Relaxed structures from a DFT study of C on Ge's site next to interstitial F in Ge (Fd-3m); at the measured lattice

They can include metastable forms, forms that only their symmetry keeps from distorting, and reference structures, such as a clean host or a free molecule. Many lattices were held, and may come from another functional. Learned potentials proposed many of the starting structures, and made any amorphous part.

A supercell with the defect (1 C, 1 F and 215 Ge atoms, charge -1), relaxed in r2SCAN:
217
Lattice="-16.9712 0.0001 0 -0.0001 16.9732 0 0 0 -16.9735" pbc="T T T"
Ge -16.452 0.498 -16.47
Ge -1.962 15.069 -16.483
Ge -10.609 0.701 -16.271
Ge -4.931 0.723 -16.252
Ge -13.486 3.485 -16.272
Ge -7.779 3.534 -16.259
Ge -2.126 3.557 -16.258
Ge -16.26 6.365 -16.271
Ge -10.625 6.35 -16.27
Ge -4.95 6.364 -16.267
Ge -13.431 9.195 -16.266
Ge -7.773 9.204 -16.273
Ge -2.116 9.199 -16.268
Ge -10.609 12.029 -16.271
Ge -4.908 12.05 -16.275
Ge -13.445 14.844 -16.259
Ge -7.767 14.861 -16.276
Ge -16.258 12.024 -16.248
Ge -0.73 2.04 -14.935
Ge -12.032 2.113 -14.861
Ge -14.858 4.937 -14.859
Ge -9.199 4.951 -14.857
Ge -12.023 7.775 -14.855
Ge -6.361 7.787 -14.857
Ge -0.704 7.78 -14.856
Ge -14.84 10.604 -14.853
Ge -9.19 10.616 -14.858
Ge -3.524 10.621 -14.854
Ge -12.019 13.438 -14.853
Ge -6.346 13.448 -14.862
Ge -0.698 13.521 -14.935
Ge -14.923 16.254 -14.918
Ge -9.186 16.268 -14.858
Ge -3.464 16.275 -14.879
Ge -6.364 2.124 -14.85
Ge -3.537 4.962 -14.84
Ge -13.487 0.7 -13.488
Ge -16.278 3.476 -13.496
Ge -2.102 12.076 -13.491
Ge -4.908 14.86 -13.465
Ge -7.781 0.714 -13.437
Ge -2.125 0.711 -13.416
Ge -10.618 3.529 -13.443
Ge -4.959 3.54 -13.432
Ge -13.446 6.355 -13.442
Ge -7.781 6.366 -13.441
Ge -2.12 6.369 -13.432
Ge -16.266 9.198 -13.441
Ge -10.606 9.193 -13.441
Ge -4.942 9.201 -13.441
Ge -13.433 12.021 -13.435
Ge -7.769 12.033 -13.448
Ge -16.258 14.833 -13.439
Ge -10.609 14.857 -13.444
Ge -0.704 4.919 -12.055
Ge -0.709 10.638 -12.052
Ge -12.05 16.269 -12.056
Ge -14.858 2.116 -12.039
Ge -9.201 2.118 -12.023
Ge -3.537 2.135 -12.015
Ge -12.026 4.948 -12.025
Ge -6.364 4.957 -12.019
Ge -14.856 7.777 -12.026
Ge -9.192 7.781 -12.025
Ge -3.531 7.787 -12.021
Ge -12.02 10.608 -12.022
Ge -6.36 10.614 -12.029
Ge -14.84 13.439 -12.019
Ge -9.19 13.443 -12.03
Ge -3.524 13.439 -12.035
Ge -6.346 16.268 -12.045
Ge -0.692 16.264 -12.028
Ge -16.26 0.702 -10.607
Ge -10.628 0.703 -10.622
Ge -4.948 0.706 -10.609
Ge -13.447 3.529 -10.616
Ge -7.781 3.532 -10.607
Ge -2.119 3.537 -10.603
Ge -16.271 6.349 -10.621
Ge -10.61 6.363 -10.609
Ge -4.947 6.369 -10.605
Ge -13.442 9.192 -10.606
Ge -7.777 9.196 -10.611
Ge -2.115 9.206 -10.621
Ge -16.266 12.026 -10.612
Ge -10.606 12.026 -10.608
Ge -4.942 12.026 -10.615
Ge -13.431 14.852 -10.609
Ge -7.773 14.858 -10.619
Ge -2.116 14.854 -10.613
Ge -12.027 2.119 -9.198
Ge -6.362 2.118 -9.19
Ge -0.705 2.116 -9.193
Ge -14.858 4.946 -9.195
Ge -9.193 4.949 -9.194
Ge -3.531 4.955 -9.191
Ge -12.024 7.779 -9.194
Ge -6.364 7.78 -9.195
Ge -0.707 7.779 -9.194
Ge -14.856 10.612 -9.192
Ge -9.192 10.611 -9.195
Ge -3.531 10.607 -9.201
Ge -12.023 13.44 -9.189
Ge -6.361 13.442 -9.201
Ge -0.704 13.442 -9.194
Ge -14.841 16.266 -9.195
Ge -9.204 16.267 -9.197
Ge -3.529 16.267 -9.195
Ge -13.435 0.705 -7.774
Ge -7.776 0.7 -7.771
Ge -2.116 0.702 -7.772
Ge -16.268 3.529 -7.77
Ge -10.61 3.532 -7.779
Ge -4.942 3.533 -7.774
Ge -2.115 6.35 -7.765
Ge -13.443 6.364 -7.779
Ge -7.779 6.362 -7.776
Ge -16.271 9.207 -7.763
Ge -10.61 9.194 -7.777
Ge -4.947 9.19 -7.784
Ge -13.446 12.027 -7.77
Ge -7.78 12.026 -7.781
Ge -2.12 12.017 -7.784
Ge -16.26 14.856 -7.78
Ge -10.625 14.856 -7.765
Ge -4.95 14.852 -7.779
Ge -14.847 2.118 -6.364
Ge -9.192 2.118 -6.361
Ge -3.524 2.124 -6.357
Ge -6.361 4.947 -6.362
Ge -12.023 4.951 -6.365
Ge -14.858 7.781 -6.36
Ge -9.193 7.779 -6.364
Ge -3.531 7.777 -6.369
Ge -12.026 10.611 -6.363
Ge -6.364 10.604 -6.371
Ge -14.858 13.444 -6.351
Ge -9.199 13.443 -6.365
Ge -3.537 13.425 -6.376
Ge -0.692 16.268 -6.36
Ge -0.714 4.918 -6.333
Ge -0.704 10.641 -6.333
Ge -12.049 16.264 -6.335
Ge -6.35 16.267 -6.348
Ge -2.119 9.188 -4.952
Ge -4.959 12.018 -4.955
Ge -2.126 14.844 -4.972
Ge -16.266 0.722 -4.939
Ge -10.61 0.702 -4.943
Ge -4.911 0.701 -4.929
Ge -13.437 3.534 -4.949
Ge -7.771 3.526 -4.94
Ge -2.106 3.475 -4.89
Ge -16.268 6.356 -4.943
Ge -10.61 6.365 -4.946
Ge -4.942 6.36 -4.948
Ge -13.447 9.201 -4.944
Ge -7.781 9.192 -4.947
Ge -10.618 12.028 -4.944
Ge -16.278 12.082 -4.891
Ge -7.779 14.844 -4.949
Ge -13.486 14.857 -4.899
Ge -12.022 2.12 -3.535
Ge -6.346 2.114 -3.529
Ge -14.847 4.95 -3.532
Ge -9.192 4.946 -3.532
Ge -3.524 4.942 -3.538
Ge -12.027 7.784 -3.533
Ge -6.362 7.776 -3.532
Ge -0.705 7.779 -3.531
Ge -14.858 10.624 -3.53
Ge -9.201 10.609 -3.532
Ge -3.537 10.6 -3.549
Ge -12.032 13.446 -3.528
Ge -6.364 13.435 -3.538
Ge -0.73 13.52 -3.454
Ge -14.923 16.275 -3.47
Ge -9.186 16.267 -3.533
Ge -3.471 16.258 -3.524
Ge -0.715 2.026 -3.44
Ge -13.448 0.71 -2.125
Ge -7.768 0.697 -2.112
Ge -16.266 3.525 -2.137
Ge -10.61 3.528 -2.116
Ge -4.911 3.514 -2.116
Ge -13.435 6.359 -2.12
Ge -7.777 6.357 -2.115
Ge -2.116 6.357 -2.116
Ge -16.26 9.192 -2.116
Ge -10.628 9.207 -2.118
Ge -4.948 9.194 -2.12
Ge -7.781 12.022 -2.128
Ge -2.125 12.002 -2.125
Ge -13.487 12.073 -2.114
Ge -4.931 14.838 -2.138
Ge -10.61 14.856 -2.116
Ge -1.991 0.465 -1.879
Ge -16.452 15.055 -1.912
Ge -14.923 2.056 -0.716
Ge -9.186 2.118 -0.708
Ge -3.471 2.11 -0.699
Ge -12.049 4.92 -0.705
Ge -6.35 4.934 -0.708
Ge -0.692 4.945 -0.709
Ge -14.841 7.78 -0.707
Ge -9.204 7.783 -0.708
Ge -3.529 7.78 -0.708
Ge -12.05 10.641 -0.71
Ge -6.346 10.63 -0.709
Ge -0.692 10.614 -0.705
Ge -9.186 13.443 -0.709
Ge -14.923 13.504 -0.695
Ge -3.464 13.464 -0.716
Ge -12.035 16.266 -0.707
Ge -6.338 16.267 -0.708
F -3.333 16.283 -0.723
C -0.663 16.263 -0.704
